Relaxed crystal structures

Ga2Ti7O6 (C2/m), relaxed in r2SCAN+rVV10:
{"group": "C2/m", "cell": {"a": 17.203, "b": 2.955, "c": 7.194, "beta": 105.86}, "sites": [["Ga", "4i", 0.0619, 0, 0.6875], ["Ti", "2a", 0, 0, 0], ["Ti", "4i", 0.2101, 0, 0.6542], ["Ti", "4i", 0.3385, 0, 0.0393], ["Ti", "4i", 0.426, 0, 0.6193], ["O", "4i", 0.234, 0, 0.1476], ["O", "4i", 0.3108, 0, 0.5422], ["O", "4i", 0.4191, 0, 0.8829]]}

Ti2O (P-3m1), relaxed in r2SCAN+rVV10:
{"group": "P-3m1", "cell": {"a": 2.945, "c": 4.801}, "sites": [["O", "1a", 0, 0, 0], ["Ti", "2d", "1/3", "2/3", 0.2687]]}

TiSb2 (I4/mcm), relaxed in r2SCAN+rVV10:
{"group": "I4/mcm", "cell": {"a": 6.671, "c": 5.775}, "sites": [["Ti", "4a", 0, 0, 0.25], ["Sb", "8h", 0.1518, 0.6518, 0]]}

Ti6Os2Zn (I4/mmm), relaxed in r2SCAN+rVV10:
{"group": "I4/mmm", "cell": {"a": 3.068, "c": 29.563}, "sites": [["Zn", "2a", 0, 0, 0], ["Os", "4e", 0, 0, 0.331], ["Ti", "4e", 0, 0, 0.4433], ["Ti", "4e", 0, 0, 0.1173], ["Ti", "4e", 0, 0, 0.2199]]}

Ti6Os2Zn (Fmmm), relaxed in r2SCAN+rVV10:
{"group": "Fmmm", "cell": {"a": 4.344, "b": 12.996, "c": 9.773}, "sites": [["Zn", "4a", 0, 0, 0], ["Os", "8h", 0, 0.3359, 0], ["Ti", "8i", 0, 0, 0.3403], ["Ti", "16m", 0, 0.331, 0.342]]}

Ti6Fe2Zn (I4/mmm), relaxed in r2SCAN+rVV10:
{"group": "I4/mmm", "cell": {"a": 2.96, "c": 29.979}, "sites": [["Zn", "2a", 0, 0, 0], ["Fe", "4e", 0, 0, 0.3291], ["Ti", "4e", 0, 0, 0.4404], ["Ti", "4e", 0, 0, 0.122], ["Ti", "4e", 0, 0, 0.2191]]}

Ti4NiBe (P4/mmm), relaxed in r2SCAN+rVV10:
{"group": "P4/mmm", "cell": {"a": 2.951, "c": 9.836}, "sites": [["Ni", "1a", 0, 0, 0], ["Be", "1d", 0.5, 0.5, 0.5], ["Ti", "2h", 0.5, 0.5, 0.1575], ["Ti", "2g", 0, 0, 0.3453]]}

Ti6Os2Be (I4/mmm), relaxed in r2SCAN+rVV10:
{"group": "I4/mmm", "cell": {"a": 3.054, "c": 28.872}, "sites": [["Be", "2a", 0, 0, 0], ["Os", "4e", 0, 0, 0.3333], ["Ti", "4e", 0, 0, 0.449], ["Ti", "4e", 0, 0, 0.1138], ["Ti", "4e", 0, 0, 0.2191]]}

Ti4NiBe (Cmmm), relaxed in r2SCAN+rVV10:
{"group": "Cmmm", "cell": {"a": 4.095, "b": 10.242, "c": 4.117}, "sites": [["Ni", "2a", 0, 0, 0], ["Be", "2c", 0.5, 0, 0.5], ["Ti", "4i", 0, 0.3445, 0], ["Ti", "4j", 0, 0.1571, 0.5]]}
